Relaxed crystal structures

TeF6 (R-3), relaxed in r2SCAN+rVV10:
{"group": "R-3", "cell": {"a": 4.931, "c": 13.675}, "sites": [["Te", "3a", 0, 0, 0], ["F", "18f", 0.0044, 0.3051, 0.0774]]}

(XeF2)(TeF6) (R-3), relaxed in r2SCAN+rVV10:
{"group": "R-3", "cell": {"a": 7.632, "c": 11.091}, "sites": [["Te", "3a", 0, 0, 0], ["F", "18f", 0.1943, 0.1994, 0.0942], ["Xe", "3b", 0, 0, 0.5], ["F", "6c", 0, 0, 0.319]]}

(CO2)(TeF6) (R-3), relaxed in r2SCAN+rVV10:
{"group": "R-3", "cell": {"a": 7.3, "c": 9.443}, "sites": [["Te", "3a", 0, 0, 0], ["F", "18f", 0.1833, 0.222, 0.1112], ["C", "3b", 0, 0, 0.5], ["O", "6c", 0, 0, 0.3771]]}

(CO2)(TeF6) (P2/m), relaxed in r2SCAN+rVV10:
{"group": "P2/m", "cell": {"a": 4.741, "b": 5.925, "c": 4.944, "beta": 94.72}, "sites": [["C", "1a", 0, 0, 0], ["Te", "1h", 0.5, 0.5, 0.5], ["O", "2m", 0.1993, 0, 0.1531], ["F", "2n", 0.2558, 0.5, 0.1926], ["F", "4o", 0.2861, 0.2828, 0.6486]]}

(CO2)(TeF6) (P-1), relaxed in r2SCAN+rVV10:
{"group": "P-1", "cell": {"a": 4.866, "b": 4.878, "c": 12.464, "alpha": 80.18, "beta": 77.61, "gamma": 82.67}, "sites": [["C", "1a", 0, 0, 0], ["C", "1e", 0.5, 0.5, 0], ["O", "2i", -0.0513, 0.1342, 0.0715], ["O", "2i", 0.4989, 0.6662, 0.0567], ["Te", "2i", 0.0904, 0.314, 0.3223], ["F", "2i", 0.3227, 0.5817, 0.3218], ["F", "2i", -0.142, 0.0462, 0.3232], ["F", "2i", 0.2515, 0.0884, 0.4299], ["F", "2i", -0.179, 0.4634, 0.4288], ["F", "2i", 0.3571, 0.1618, 0.2155], ["F", "2i", -0.066, 0.5431, 0.2141]]}

(CO2)(TeF6) (Cmmm), relaxed in r2SCAN+rVV10:
{"group": "Cmmm", "cell": {"a": 6.536, "b": 7.137, "c": 5.969}, "sites": [["C", "2a", 0, 0, 0], ["Te", "2c", 0.5, 0, 0.5], ["O", "4g", 0.1776, 0, 0], ["F", "4h", 0.2197, 0, 0.5], ["F", "8n", 0, 0.3179, 0.2843]]}

(CO2)(TeF6)2 (C2/m), relaxed in r2SCAN+rVV10:
{"group": "C2/m", "cell": {"a": 4.928, "b": 20.395, "c": 4.721, "beta": 93.72}, "sites": [["C", "2a", 0, 0, 0], ["Te", "4h", 0, 0.3547, 0.5], ["O", "4i", 0.1505, 0, 0.1997], ["F", "8j", 0.1441, 0.2915, 0.2788], ["F", "8j", 0.1458, 0.4179, 0.2806], ["F", "8j", 0.1893, 0.1458, 0.2648]]}

TeClF5 (P1), relaxed in r2SCAN+rVV10:
{"group": "P1", "cell": {"a": 5.654, "b": 5.016, "c": 5.982, "alpha": 76.77, "beta": 66.77, "gamma": 118.25}, "sites": [["Te", "1a", 0, 0, 0], ["Cl", "1a", 0.1187, -0.1923, 0.2874], ["F", "1a", -0.1993, 0.1256, 0.2299], ["F", "1a", -0.4079, -0.4364, 0.1933], ["F", "1a", 0.1911, -0.1165, -0.2456], ["F", "1a", 0.3975, 0.4503, -0.2087], ["F", "1a", -0.0937, 0.1567, -0.2365]]}
